Relaxed structures: R-3m NaYS2(10-14) on Cc Ga2Se3(010)

4 cells of NaYS2(10-14) on 3 of Ga2Se3(010), with [1-210] along [101]; the film is strained by +1.7% and −1.8% in the plane and +0.1% along its normal. The learned potential PET-MAD placed the film on the substrate, for up to three pairs of terminations. DFT then relaxed up to 6 Å on each side of the interface, with the rest of the substrate held and the rest of the film rigid, and the same atoms of each slab alone.

The interface (48 Ga, 28 Na, 56 S, 72 Se and 28 Y atoms), relaxed in r2SCAN+rVV10:
232
Lattice="4.5158 6.3271 0 -15.4574 6.3271 0 0 0 56" pbc="T T F"
Se -11.115 5.337 7.366
Se -4.457 5.337 7.366
Se 2.2 5.337 7.366
Se 0.116 2.292 7.519
Se -8.683 8.619 7.519
Se -2.026 8.619 7.519
Ga -9.167 6.401 7.974
Ga -2.509 6.401 7.974
Ga 4.149 6.401 7.974
Se -3.367 2.235 9.351
Ga -12.035 6.078 9.435
Ga -5.377 6.078 9.435
Ga 1.281 6.078 9.435
Se -12.166 8.562 9.351
Se -5.508 8.562 9.351
Ga -1.055 2.98 9.455
Ga -9.855 9.307 9.455
Ga -3.197 9.307 9.455
Se -7.743 5.409 9.64
Se -1.085 5.409 9.64
Se -9.884 11.736 9.64
Ga -4.388 3.164 11.378
Ga -13.187 9.491 11.378
Ga -6.529 9.491 11.378
Se 0.042 2.112 11.468
Se -10.97 5.493 11.45
Se -4.313 5.493 11.45
Se 2.345 5.493 11.45
Se -8.757 8.439 11.468
Se -2.1 8.439 11.468
Se -3.293 2.11 13.312
Se -7.607 5.497 13.332
Se -0.95 5.497 13.332
Se -12.092 8.437 13.312
Se -5.434 8.437 13.312
Se -9.749 11.824 13.332
Ga -1.078 3.166 13.376
Ga -9.878 9.492 13.376
Ga -3.22 9.492 13.376
Se -11.105 5.426 15.194
Se -4.448 5.426 15.194
Se 2.21 5.426 15.194
Ga -4.362 2.971 15.341
Ga -8.762 6.134 15.269
Ga -2.104 6.135 15.269
Ga -13.162 9.298 15.341
Ga -6.504 9.298 15.341
Ga -10.904 12.462 15.269
Se -0.048 2.263 15.416
Se -8.847 8.59 15.416
Se -2.19 8.59 15.416
Ga -12.135 6.329 17.234
Ga -5.478 6.329 17.234
Ga 1.18 6.329 17.234
Se -3.208 2.333 17.278
Se -7.692 5.274 17.298
Se -1.035 5.274 17.298
Se -12.007 8.66 17.278
Se -5.35 8.66 17.278
Se -9.834 11.601 17.298
Se -11.021 5.274 19.144
Se -4.364 5.274 19.144
Se 2.294 5.274 19.144
Se 0.121 2.333 19.164
Ga -8.807 6.329 19.209
Ga -2.149 6.329 19.209
Ga 4.509 6.329 19.209
Se -8.678 8.66 19.164
Se -2.021 8.66 19.164
Se -3.377 2.263 21.026
Se -12.176 8.59 21.026
Se -5.518 8.59 21.026
Ga -1.033 2.971 21.101
Ga -9.833 9.298 21.101
Ga -3.175 9.298 21.101
Se -7.776 5.426 21.248
Se -1.119 5.426 21.248
Ga -12.091 6.135 21.173
Ga -5.433 6.134 21.173
Ga 1.224 6.134 21.173
Se -9.918 11.753 21.248
Se 0.036 2.11 23.131
Ga -4.407 3.165 23.066
Ga 2.251 3.166 23.066
Se -10.936 5.497 23.11
Se -4.279 5.497 23.11
Se 2.379 5.497 23.11
Se -8.763 8.437 23.131
Se -2.106 8.437 23.131
Ga -6.549 9.492 23.066
Se -9.751 11.84 24.839
Se -7.544 5.471 24.95
Se -12.067 8.39 24.914
Se -1.101 5.507 25.025
Se -5.422 8.423 24.986
Ga -9.903 9.535 24.973
Se -3.344 2.174 25.065
Ga -1.071 3.165 25.08
Ga -3.193 9.479 25.075
Se 2.347 5.35 26.77
Ga -8.824 6.165 26.775
Ga -6.625 9.428 26.834
Se -11.177 5.514 26.86
Ga -13.118 9.256 26.933
Ga -10.758 12.394 26.876
Se -8.892 8.609 26.997
Se 0.033 2.194 27.059
Ga -4.412 3.037 27.114
Ga -2.077 6.103 27.079
Se -2.202 8.577 27.191
Se -4.455 5.467 27.423
Se -2.982 2.11 28.789
Ga 1.335 6.05 28.843
Se -11.882 8.599 28.836
Se -0.845 5.101 28.865
Se -8.025 5.37 28.884
Se -5.509 8.843 28.851
Se -9.838 11.504 28.875
Ga -12.29 6.283 28.972
Ga -6.024 6.561 29.171
S 2.245 5.444 30.922
S -11.625 5.82 31.275
S -6.156 6.687 31.538
Y -2.552 1.79 31.64
S 0.083 2.208 31.608
Y -8.917 6.254 31.592
Na -12.585 8.911 31.555
Y -6.649 9.438 31.584
Na -10.322 12.105 31.577
Na -5.817 3.892 31.698
Y -0.368 4.836 31.664
Na -3.413 7.25 31.697
S -9.337 8.954 31.658
S -3.024 4.427 31.801
S -0.696 7.546 31.816
S -8.601 3.645 31.872
S -9.154 6.416 34.335
Y -9.542 9.109 34.346
S -6.874 9.616 34.328
S -2.537 1.668 34.382
Na 0.296 2.041 34.397
S -0.261 4.861 34.399
Na -8.515 3.582 34.549
Y -2.974 4.389 34.484
Na 2.557 5.203 34.519
Y -11.825 5.965 34.456
Na -6.226 6.725 34.49
Y -0.714 7.555 34.47
S -12.251 8.654 34.462
S -9.988 11.824 34.463
S -5.656 3.93 34.571
S -3.406 7.079 34.57
S -3.016 4.425 37.199
S -11.873 6.006 37.199
S -0.758 7.588 37.199
S -9.615 9.17 37.199
Na -2.406 1.582 37.266
S 0.461 1.905 37.334
S -8.397 3.487 37.334
Y -5.705 3.953 37.266
Na -0.148 4.746 37.266
S 2.718 5.069 37.334
Na -9.006 6.328 37.266
S -6.139 6.65 37.334
Y -3.447 7.117 37.266
Y -12.305 8.699 37.266
Na -6.748 9.491 37.266
Y -10.047 11.862 37.266
S -5.764 4.007 40.015
S -3.506 7.171 40.015
S -12.364 8.753 40.015
S -10.106 11.916 40.015
S -2.288 1.488 40.149
Y 0.404 1.954 40.082
Y -8.453 3.536 40.082
Na -2.897 4.329 40.082
S -0.03 4.651 40.149
Y 2.662 5.118 40.082
Na -11.754 5.91 40.082
S -8.887 6.233 40.149
Y -6.195 6.7 40.082
Na -0.639 7.492 40.082
Na -9.496 9.074 40.082
S -6.629 9.397 40.149
S 0.345 2.008 42.831
S -8.512 3.59 42.831
S 2.603 5.172 42.831
S -6.254 6.753 42.831
Y -2.344 1.537 42.898
Na -5.645 3.911 42.898
Y -0.086 4.7 42.898
Y -8.944 6.282 42.898
Na -3.387 7.075 42.898
Na -12.245 8.656 42.898
Y -6.686 9.446 42.898
Na -9.987 11.82 42.898
S -2.778 4.234 42.965
S -11.636 5.816 42.965
S -0.52 7.397 42.965
S -9.378 8.979 42.965
S -2.397 1.576 45.643
S -0.139 4.739 45.643
S -8.996 6.321 45.643
S -6.738 9.485 45.643
Na 0.454 1.913 45.737
Na -8.404 3.494 45.737
S -5.524 3.815 45.724
Y -2.813 4.264 45.729
Na 2.712 5.076 45.737
Y -11.671 5.846 45.729
Na -6.146 6.658 45.737
S -3.266 6.978 45.724
Y -0.555 7.427 45.729
S -12.124 8.56 45.724
Y -9.413 9.009 45.729
S -9.866 11.723 45.724
Y -5.66 3.914 48.367
Y -3.402 7.078 48.367
Y -12.26 8.66 48.367
Y -10.002 11.823 48.367
Na -2.254 1.465 48.533
S -2.945 4.361 48.461
Na 0.004 4.628 48.533
S -11.803 5.943 48.461
Na -8.854 6.21 48.533
S -0.687 7.525 48.461
S -9.545 9.107 48.461
Na -6.596 9.373 48.533
S 0.607 1.796 48.648
S -8.251 3.378 48.648
S 2.865 4.96 48.648
S -5.993 6.542 48.648

The strained slab of R-3m NaYS2(10-14) alone (28 Na, 56 S and 28 Y atoms), relaxed in r2SCAN+rVV10:
112
Lattice="4.5158 6.3271 0 -15.4574 6.3271 0 0 0 30.24" pbc="T T F"
S 0.203 2.115 6.555
S -8.655 3.696 6.554
S 2.46 5.277 6.554
S -6.398 6.859 6.556
Na -5.805 4.04 6.667
S -2.845 4.294 6.739
S -11.703 5.876 6.738
Na -3.549 7.203 6.669
S -0.587 7.457 6.738
Na -12.406 8.786 6.667
S -9.445 9.039 6.738
Na -10.149 11.947 6.669
Y -2.392 1.576 6.837
Y -0.134 4.74 6.836
Y -8.991 6.323 6.837
Y -6.734 9.486 6.837
S -2.53 1.68 9.48
Na 0.354 1.998 9.46
Na -8.508 3.58 9.462
Y -2.98 4.392 9.47
S -0.272 4.843 9.478
Na 2.606 5.163 9.464
Y -11.84 5.973 9.47
S -9.13 6.425 9.479
Na -6.249 6.743 9.463
Y -0.723 7.557 9.471
Y -9.582 9.137 9.471
S -6.871 9.589 9.479
S -5.656 3.918 9.558
S -3.398 7.082 9.559
S -12.256 8.663 9.558
S -9.998 11.827 9.558
S -3.018 4.423 12.237
S -11.875 6.005 12.237
S -0.76 7.587 12.237
S -9.617 9.169 12.237
Na -2.408 1.581 12.303
Y -5.707 3.952 12.303
Na -0.15 4.745 12.303
Na -9.008 6.326 12.303
Y -3.449 7.116 12.303
Y -12.307 8.697 12.303
Na -6.75 9.49 12.303
Y -10.049 11.861 12.303
S 0.459 1.904 12.371
S -8.399 3.486 12.371
S 2.716 5.067 12.371
S -6.141 6.649 12.371
Y 0.402 1.953 15.119
Y -8.455 3.535 15.119
S -5.766 4.006 15.053
Na -2.899 4.327 15.119
Y 2.66 5.116 15.119
Na -11.756 5.909 15.119
Y -6.197 6.698 15.119
S -3.508 7.169 15.053
Na -0.641 7.491 15.119
S -12.366 8.751 15.053
Na -9.498 9.072 15.119
S -10.108 11.915 15.053
S -2.29 1.486 15.187
S -0.032 4.65 15.187
S -8.889 6.232 15.187
S -6.632 9.395 15.187
Y -2.346 1.535 17.935
S 0.343 2.007 17.869
S -8.514 3.588 17.869
Na -5.647 3.91 17.935
Y -0.088 4.699 17.935
S 2.601 5.17 17.869
Y -8.946 6.281 17.935
S -6.256 6.752 17.869
Na -3.389 7.073 17.935
Na -12.247 8.655 17.935
Y -6.688 9.444 17.935
Na -9.989 11.819 17.935
S -2.78 4.232 18.003
S -11.638 5.814 18.003
S -0.522 7.396 18.003
S -9.38 8.978 18.003
S -2.399 1.574 20.68
S -0.141 4.738 20.68
S -8.998 6.32 20.68
S -6.74 9.483 20.68
Na 0.452 1.911 20.774
Na -8.406 3.493 20.774
S -5.526 3.813 20.762
Y -2.815 4.262 20.766
Na 2.709 5.075 20.774
Y -11.673 5.844 20.766
Na -6.148 6.657 20.774
S -3.268 6.977 20.762
Y -0.557 7.426 20.766
S -12.126 8.559 20.762
Y -9.415 9.008 20.766
S -9.868 11.722 20.762
Y -5.662 3.913 23.404
Y -3.404 7.076 23.404
Y -12.262 8.658 23.404
Y -10.004 11.822 23.404
S -2.947 4.36 23.498
S -11.805 5.942 23.498
S -0.689 7.523 23.498
S -9.547 9.105 23.498
Na -2.256 1.463 23.57
Na 0.002 4.627 23.57
Na -8.856 6.208 23.57
Na -6.598 9.372 23.57
S 0.605 1.795 23.686
S 2.863 4.959 23.686
S -5.995 6.54 23.686
S -3.737 9.704 23.686
